Relaxed structures: amorphous Ta54Al22Hf13Mg11 oxide

A learned potential made each cell by melting and quenching, and DFT then relaxed it at 0 K.

A cell of the glass, with its volume free (Al7Hf4Mg4O65Ta17), relaxed in r2SCAN+rVV10:
97
Lattice="10.9411 0 0 0 10.9411 0 0 0 10.9411" pbc="T T T"
O 1.348 5.789 0.093
O 7.651 6.455 0.105
O 9.763 8.514 0.226
O 7.795 3.183 0.459
O 10.082 2.492 0.708
O 3.867 3.023 0.717
Hf 0.395 4.23 0.712
Ta 7.913 8.125 0.682
Ta 5.778 2.917 0.819
O 6.57 1.116 0.974
Ta 8.455 1.345 1.123
O 5.986 4.833 1.214
Ta 0.146 9.633 1.239
Hf 2.29 1.778 1.305
Mg 8.13 5.002 1.36
O 4.203 7.529 1.452
O 6.514 8.993 1.545
O 0.963 8 1.742
O 9.231 10.514 1.669
O 1.007 0.259 1.778
O 10.083 5.465 1.772
O 1.423 3.382 2.224
O 8.564 7.389 2.466
Al 5.281 8.333 2.579
O 3.553 1.097 2.673
O 5.736 2.899 2.759
Ta 10.57 7.01 2.797
O 3.796 5.028 3.107
Ta 5.581 5.024 3.094
O 8.484 1.353 3.157
O 10.4 9.11 3.229
O 7.729 4.419 3.254
O 6.118 6.918 3.356
O 4.702 9.603 3.605
Mg 2.033 4.455 3.784
O 0.901 6.147 3.833
Ta 9.033 10.362 3.756
Ta 4.492 0.448 4.142
Al 7.817 7.289 4.187
Hf 7.288 2.747 4.29
O 7.809 9.131 4.29
O 6.233 0.984 4.508
O 9.555 6.733 4.607
O 5.833 4.215 4.922
O 0.381 4.041 5.021
O 3.788 2.254 5.178
O 9.977 10.777 5.288
Al 10.827 5.773 5.432
O 8.82 2.572 5.628
O 2.994 4.729 5.602
O 7.057 6.704 5.705
O 3.508 10.8 5.687
O 0.811 1.548 6.093
Ta 10.452 2.999 6.322
Ta 4.597 3.551 6.275
O 1.455 9.239 6.312
O 1.123 6.604 6.381
O 3.812 7.649 6.372
Al 3.235 9.288 6.496
Mg 2.71 1.414 6.732
Ta 2.815 6.102 6.826
Ta 0.325 10.613 6.785
O 6.017 2.515 6.883
O 10.061 4.876 6.98
O 4.904 5.375 7.3
O 6.389 8.712 7.344
Ta 6.354 6.769 7.385
O 3.42 2.942 7.796
O 10.055 10.026 7.969
O 1.783 0.194 8.114
O 3.928 9.74 8.064
O 10.56 2.345 8.182
O 7.89 6.206 8.257
Al 6.356 2.114 8.537
O 2.206 5.383 8.519
Al 9.532 5.627 8.522
O 7.913 2.891 8.648
O 6.195 0.395 8.768
O 10.581 6.994 8.9
Ta 5.863 9.531 8.988
O 5.458 7.408 9.239
Mg 9.57 8.706 9.217
Al 1.232 6.576 9.523
Ta 9.413 2.592 9.636
O 2.482 7.881 9.605
Ta 2.65 10.154 9.592
O 5.365 2.938 9.741
Hf 3.329 3.71 9.705
O 9.908 4.49 9.875
O 7.554 9.048 9.853
O 8.868 0.823 10.258
O 4.024 5.458 10.36
O 4.432 9.415 10.4
O 0.957 9.781 10.428
O 1.612 3.002 10.485
O 2.995 0.692 10.584
Ta 4.085 7.275 10.564

A cell of the glass, with its volume free (Al8Hf4Mg3O68Ta18), relaxed in r2SCAN+rVV10:
101
Lattice="10.6097 0 0 0 10.6097 0 0 0 10.6097" pbc="T T T"
O 0.85 0.763 0.003
O 1.635 3.495 0.001
O 4.508 2.493 0.128
O 9.179 8.054 0.51
O 6.954 3.971 1.17
Hf 6.357 6.195 1.215
O 10.224 2.842 1.312
O 6.735 8.23 1.267
O 3.112 4.764 1.528
O 1.732 9.45 1.545
O 0.053 5.592 1.635
O 8.851 10.128 1.658
Mg 4.088 1.424 1.755
O 4.505 7.011 1.819
Ta 3.433 8.656 1.842
O 7.673 1.784 2.12
Hf 1.246 3.847 2.078
O 4.419 10.128 2.201
O 8.081 6.337 2.299
O 2.281 2.039 2.503
Ta 8.109 8.412 2.536
Ta 6.77 3.242 2.941
O 5.585 5.118 2.936
Al 8.882 0.744 3.07
O 5.068 2.378 3.195
O 9.821 7.696 3.195
Ta 3.674 5.818 3.254
O 2.596 7.484 3.291
O 0.052 0.554 3.501
Ta 9.5 5.673 3.56
O 10.579 3.998 3.717
O 8.101 4.307 3.711
O 2.279 4.656 3.829
O 7.9 9.996 3.79
O 6.747 7.87 3.951
Ta 1.709 1.173 4.1
Mg 0.794 7.992 4.301
O 8.702 1.793 4.573
O 2.63 10.3 4.625
Mg 6.37 5.634 4.737
O 0.313 6.16 4.87
O 5.758 0.642 5.006
O 4.329 5.973 5.027
Ta 6.36 9.525 4.99
Al 4.932 2.172 5.057
O 8.309 6.221 5.133
O 3.177 2.291 5.21
O 6.101 3.561 5.223
Al 0.938 4.531 5.24
O 4.696 8.752 5.381
O 0.863 2.263 5.545
O 9.566 8.579 5.745
O 1.387 8.677 6.017
Ta 9.478 2.077 6.187
O 10.111 4.03 6.448
O 2.313 4.539 6.513
Ta 8.351 7.368 6.621
O 7.263 9.234 6.633
Hf 3.229 9.388 6.551
Al 3.705 5.718 6.694
O 10.026 0.347 6.896
O 5.088 2.05 7.109
Ta 2.313 2.545 7.077
O 7.949 2.598 7.064
Al 6.284 3.361 7.071
O 2.846 0.748 7.295
O 5.193 4.944 7.334
O 6.518 7.19 7.319
Ta 0.037 9.187 7.28
O 3.466 7.368 7.364
O 8.115 5.497 7.619
O 9.639 7.656 8.016
O 4.79 9.911 8.013
Al 9.495 4.496 8.061
O 0.726 2.464 8.195
Al 6.103 8.745 8.214
O 1.853 9.22 8.287
O 3.353 2.972 8.651
Ta 6.449 5.743 8.779
Ta 4.51 1.167 8.861
O 6.581 3.722 8.868
O 10.501 5.429 9.149
O 2.973 5.622 9.23
Al 3.576 7.267 9.158
O 7.407 9.286 9.249
O 5.363 7.393 9.302
O 10.338 9.659 9.305
O 9.084 3.383 9.411
O 6.237 1.092 9.571
O 3.22 0.296 9.984
O 8.896 1.135 10.173
Ta 0.048 2.38 10.158
O 7.714 6.064 10.172
Ta 1.66 9.69 10.195
Hf 7.39 2.583 10.327
Ta 3.531 4.163 10.313
O 1.026 7.636 10.328
Ta 8.757 9.821 10.336
O 5.204 5.194 10.392
O 3.34 8.441 10.491
Ta 10.222 6.538 10.606

A cell of the glass, with its volume free (Al6Hf5Mg4O68Ta18), relaxed in r2SCAN+rVV10:
101
Lattice="11.0683 0 0 0 11.0683 0 0 0 11.0683" pbc="T T T"
Ta 6.3 3.614 0.053
O 6.516 7.57 0.152
O 2.389 1.784 0.272
O 0.447 4.195 0.374
O 9.091 10.086 0.416
O 0.824 10.702 0.645
O 1.17 6.676 0.706
O 7.409 2.295 1.01
O 9.327 6.408 1.02
O 5.027 0.67 1.248
O 4.751 3.274 1.333
O 6.78 4.929 1.326
O 4.631 8.915 1.519
Ta 10.691 5.309 1.63
Ta 10.336 10.585 1.714
Ta 3.414 1.854 1.794
Hf 2.239 9.533 1.785
Hf 7.501 6.719 1.908
O 9.891 1.27 2.064
O 9.556 3.914 2.332
O 2.865 0.129 2.474
Ta 8.341 2.409 2.634
O 0.433 9.112 2.596
O 6.96 8.476 2.845
O 2.335 2.89 2.873
Mg 5.509 4.359 2.866
Al 5.511 0.404 2.966
O 7.257 0.512 3.034
O 5.554 6.389 2.962
O 2.966 8.069 2.988
O 2.731 5.369 3.194
O 0.319 6.212 3.218
O 9.257 9.838 3.258
O 7.005 3.275 3.607
O 8.294 6.051 3.628
Ta 4.964 8.103 3.558
Al 7.538 9.944 3.684
O 4.567 1.582 3.832
O 5.285 9.979 3.883
O 0.3 0.155 3.984
Ta 1.913 6.852 4.121
Ta 2.475 3.938 4.443
O 0.618 3.246 4.566
O 4.482 4.286 4.598
Ta 10.691 9.287 4.563
O 9.022 2.02 4.665
Ta 10.843 1.649 4.974
O 3.802 7.114 4.959
O 9.587 7.839 4.96
O 1.24 8.396 5.071
O 6.086 7.679 5.26
Ta 8.663 6.207 5.461
O 7.529 9.982 5.462
Al 4.427 1.633 5.625
Mg 7.431 3.002 5.553
O 1.751 5.465 5.617
Hf 5.233 5.766 5.652
O 7.103 5.021 5.78
O 2.995 2.729 5.89
O 10.119 5.149 6.015
O 10.466 10.082 6.233
O 5.928 2.026 6.382
O 0.493 1.435 6.641
Ta 6.86 8.841 6.73
O 3.529 0.569 6.787
O 7.919 7.252 6.944
Al 2.086 1.941 7.251
Ta 0.52 5.419 7.332
O 0.169 7.254 7.278
O 8.341 2.946 7.369
O 4.408 5.35 7.371
O 5.131 9.249 7.442
Hf 0.268 9.198 7.841
O 1.453 3.709 7.869
Al 3.781 10.304 7.908
Mg 6.671 2.034 8.132
O 2.141 9.654 8.233
O 7.765 9.49 8.314
O 10.275 4.866 8.632
O 1.971 6.185 8.788
O 2.101 1.436 8.911
Ta 9.256 3.284 8.95
O 10.248 10.467 8.976
Ta 3.977 5.491 9.178
O 8.105 1.204 9.284
O 10.616 2.25 9.653
O 0.187 8.216 9.679
Ta 8.534 10.535 9.667
O 4.188 10.658 9.668
O 5.664 2.117 9.875
O 5.619 4.973 9.885
Hf 1.404 3.039 9.972
O 4.009 7.279 9.967
O 7.97 3.881 10.12
O 3.092 4.173 10.077
Mg 2.087 10.963 10.084
Ta 1.731 7.478 10.257
Al 5.393 0.545 10.585
O 6.493 10.201 10.558
Ta 5.178 8.711 10.852
O 2.628 9.082 10.939

A cell of the glass, with its volume free (Al8Hf4Mg3O68Ta18), relaxed in r2SCAN+rVV10:
101
Lattice="10.9174 0 0 0 10.9174 0 0 0 10.9174" pbc="T T T"
Ta 3.883 0.315 0.105
Al 3.952 5.102 0.138
O 6.185 3.031 0.21
O 9.048 7.185 0.338
O 2.812 3.824 0.506
Ta 10.162 8.87 0.579
O 0.095 10.579 0.575
O 2.369 1.074 0.956
O 0.297 3.58 0.999
O 2.678 6.202 1.017
Ta 0.361 1.476 1.077
O 5.339 5.43 1.209
O 7.152 9.772 1.248
O 4.87 7.976 1.253
Al 1.609 4.721 1.538
O 8.264 4.176 1.625
Ta 6.441 3.901 1.823
O 4.427 10.538 1.859
O 0.26 5.828 2.246
O 9.837 1.923 2.286
O 10.247 8.46 2.423
O 2.066 8.598 2.523
Ta 5.841 9.197 2.485
Hf 9.978 3.973 2.6
Mg 3.654 7.18 2.715
O 5.745 2.485 2.842
Mg 2.533 10.621 2.798
O 0.895 0.783 2.877
O 7.11 7.74 2.995
O 1.65 3.834 3.119
Ta 0.772 7.427 3.291
O 6.586 4.945 3.654
O 6.371 10.684 3.73
Al 10.392 1.148 3.898
Al 5.233 1.17 3.886
O 9.144 5.325 3.905
O 2.298 6.352 3.854
O 4.708 8.386 3.946
O 9.191 10.779 3.91
O 3.591 0.626 4.193
O 4.146 4.484 4.325
Ta 7.685 6.551 4.357
O 9.859 2.832 4.459
Ta 2.272 4.418 4.789
O 8.588 8.205 5.026
O 0.398 7.829 5.139
Ta 7.931 10.144 5.088
Ta 5.734 4.039 5.305
O 5.513 2.128 5.419
O 0.407 4.791 5.364
O 0.366 0.662 5.473
O 6.246 6.685 5.541
Ta 9.474 4.222 5.75
Al 5.194 8.16 5.665
O 2.412 2.81 5.802
O 7.601 3.883 5.848
O 2.408 9.52 5.935
Hf 2.689 0.747 6.021
O 7.708 0.88 5.971
O 6.241 9.544 6.037
O 8.925 6.109 6.151
O 2.467 5.774 6.416
O 9.226 9.798 6.636
Ta 9.759 7.827 6.727
Ta 1.958 7.878 6.734
O 4.012 7.594 6.834
O 5.052 4.644 6.917
O 4.325 0.461 7.097
Ta 6.168 0.785 7.138
Ta 10.847 0.03 7.191
Mg 0.871 4.913 7.348
O 10.195 3.672 7.424
O 0.269 6.722 7.367
O 0.402 9.053 7.527
O 1.594 0.566 7.778
Hf 3.788 5.697 8.038
O 9.778 1.229 8.176
O 6.293 2.282 8.225
O 8.775 7.474 8.356
O 7.001 10.584 8.396
O 2.363 7.433 8.618
O 2.18 4.51 8.682
Ta 10.165 2.722 9.333
O 4.46 4.229 9.519
Al 5.386 2.713 9.629
O 3.792 1.835 9.73
O 9.563 4.586 9.696
O 1.005 2.323 9.836
Al 2.603 3.177 9.77
Ta 8.629 6.218 9.763
O 4.252 6.596 9.976
O 6.36 8.349 9.985
O 6.881 5.829 10.077
O 8.987 9.684 10.188
Ta 7.124 9.984 10.197
O 3.217 9.687 10.291
O 5.742 0.442 10.544
Hf 2.611 7.822 10.53
O 0.65 7.974 10.719
O 9.525 1.803 10.755
Al 5.751 6.97 10.915

A cell of the glass, with its volume free (Al7Hf4Mg4O65Ta17), relaxed in r2SCAN+rVV10:
97
Lattice="10.9582 0 0 0 10.9582 0 0 0 10.9582" pbc="T T T"
O 10.818 9.524 0.037
O 8.85 2.848 0.205
O 3.321 10.452 0.169
Ta 9.051 6.302 0.433
O 7.673 7.699 0.431
O 0.896 1.124 0.67
O 6.308 2.792 0.663
O 1.649 3.492 0.731
Ta 1.502 10.291 0.666
Ta 10.7 2.744 0.945
O 10.247 4.842 0.891
O 2.008 8.309 0.958
Ta 7.608 1.284 1.15
O 6.617 10.694 1.418
O 9.563 1.059 1.514
Al 3.03 4.283 1.507
Hf 5.901 8.863 1.64
O 4.833 6.751 1.738
O 2.189 5.695 2.163
Ta 3.072 7.488 2.196
O 9.659 6.866 2.301
O 9.061 9.604 2.34
O 7.051 5.025 2.502
O 4.179 9.079 2.533
O 0.979 10.254 2.581
Al 10.243 10.858 2.649
O 10.884 3.21 2.744
Mg 0.189 5.326 2.66
O 7.415 2.002 2.842
O 3.856 3.576 2.903
Al 6.019 6.282 2.995
O 6.885 7.834 3.068
Al 7.286 3.615 3.414
Ta 8.831 8.201 3.524
O 2.374 7.663 3.954
O 10.107 0.658 4.243
O 4.974 5.965 4.409
O 8.645 3.745 4.525
Mg 1.344 9.301 4.472
Mg 10.561 2.612 4.602
Ta 4.308 4.092 4.627
O 10.394 8.726 4.558
O 6.15 3.413 4.811
O 10.924 5.371 4.798
O 8.339 6.668 4.778
O 8.061 9.511 4.884
O 2.78 5.188 5.181
O 1.333 3.121 5.463
Ta 9.225 5.368 5.668
Ta 9.535 10.338 5.668
Hf 3.267 7.094 5.764
Al 1.233 4.829 6.006
O 2.714 8.993 6.048
O 3.932 3.014 6.127
O 0.543 10.322 6.15
Hf 7.628 2.799 6.33
O 8.645 1.02 6.393
O 9.708 3.447 6.515
Al 2.278 2.355 6.743
O 7.383 4.946 6.704
O 1.594 6.561 6.79
O 3.042 0.746 6.891
O 4.686 6.389 7.108
O 6.368 1.63 7.297
O 9.76 6.257 7.254
O 0.715 1.683 7.428
Ta 2.018 10.262 7.402
O 9.162 9.778 7.486
O 0.637 4.468 7.786
Mg 4.663 2.337 7.949
Ta 6.196 5.745 7.935
Ta 10.369 2.678 8.204
Hf 7.702 0.345 8.325
O 0.444 8.505 8.256
O 8.317 2.937 8.422
O 2.832 3.106 8.387
Ta 0.334 6.609 8.367
O 3.404 9.349 8.465
O 6.303 9.878 8.628
O 6.987 7.167 8.73
O 5.818 4.106 8.853
O 9.774 0.858 8.963
Ta 10.314 9.929 9.201
O 1.222 10.686 9.164
O 4.613 1.048 9.349
O 1.65 5.963 9.614
Ta 4.541 10.234 9.621
Ta 2.068 4.116 9.793
Al 7.115 8.577 9.82
O 8.491 9.719 9.844
O 0.203 3.218 9.873
O 10.05 6.858 9.913
O 7.288 1.232 10.074
Ta 7.243 3.352 10.117
O 7.838 5.123 10.466
O 5.491 8.787 10.649
O 3.623 4.476 10.796

A cell of the glass, with its volume free (Al7Hf4Mg4O65Ta17), relaxed in r2SCAN+rVV10:
97
Lattice="10.964 0 0 0 10.964 0 0 0 10.964" pbc="T T T"
O 7.351 2.294 0.107
O 8.264 7.982 0.35
Al 9.034 1.637 0.439
Hf 3.201 2.471 0.384
O 6.494 10.15 0.38
O 3.261 4.766 0.675
O 0.808 9.709 0.775
Hf 4.565 10.643 0.796
O 8.003 5.122 0.963
O 9.09 0.045 1.12
O 2.738 0.611 1.121
Mg 9.978 4.762 1.271
O 3.699 8.875 1.276
Ta 7.933 9.54 1.284
O 5.462 3.684 1.51
O 9.16 2.892 1.693
O 1.849 7.256 1.814
Ta 7.377 3.592 1.907
O 10.188 6.578 2.157
Ta 1.101 10.735 2.337
O 2.93 2.947 2.383
O 0.513 4.389 2.515
Ta 4.044 4.625 2.452
O 5.147 0.397 2.613
O 0.667 1.543 2.635
O 4.435 6.467 2.612
Ta 3.436 8.12 2.972
O 7.287 9.187 2.984
Ta 0.699 6.216 3.095
Al 1.342 3.039 3.293
O 7.046 2.382 3.426
O 7.323 4.863 3.388
O 10.669 9.873 3.357
O 2.449 9.951 3.389
O 2.606 4.91 3.841
Hf 5.192 1.53 4.183
O 4.924 3.785 4.215
O 4.701 8.864 4.15
O 2.04 7.524 4.256
Al 6.438 9.365 4.502
O 10.925 6.446 4.838
O 3.374 1.357 4.9
Al 9.905 10.195 4.882
O 0.824 3.048 4.998
Ta 7.188 3.806 4.96
Al 3.701 4.634 5.194
Mg 3.337 10.346 5.172
O 10.555 0.761 5.34
O 8.984 3.586 5.307
O 8.17 10.067 5.338
O 5.804 10.835 5.39
O 4.378 6.172 5.6
O 6.717 7.976 5.654
O 6.412 2.251 5.857
Ta 0.968 7.757 5.898
Ta 10.388 2.424 6.123
O 10.304 8.886 6.075
O 6.889 5.143 6.342
O 2.175 9.18 6.279
Mg 2.471 2.022 6.532
O 3.059 3.915 6.605
Ta 7.197 0.49 6.815
Hf 8.356 8.359 6.835
O 8.731 1.457 6.933
Ta 5.458 6.996 6.869
O 1.612 6.596 7.174
O 9.453 6.651 7.22
O 3.183 0.392 7.414
O 4.555 8.533 7.387
O 0.704 2.183 7.523
Al 2.571 5.202 7.677
O 9.811 3.965 7.834
Ta 8.3 5.192 7.855
O 7.66 9.899 7.852
O 7.033 7.011 7.99
O 4.231 5.849 8.202
Ta 3.23 9.724 8.244
O 6.224 1.204 8.347
O 7.017 3.937 8.768
O 1.487 4.638 8.859
Mg 10.831 5.836 9.158
O 1.696 9.1 9.156
Ta 0.229 3.001 9.333
O 8.727 5.862 9.541
Ta 6.092 2.532 9.636
O 4.477 3.659 9.759
O 4.162 10.045 9.773
O 9.939 1.743 9.943
O 1.737 2.245 10.136
Ta 4.293 5.645 10.149
O 3.136 7.079 10.3
O 0.207 7.206 10.418
O 10.617 4.323 10.506
O 5.931 6.277 10.615
O 4.843 1.474 10.787
Al 7.694 6.432 10.837
Ta 1.602 8.183 10.896
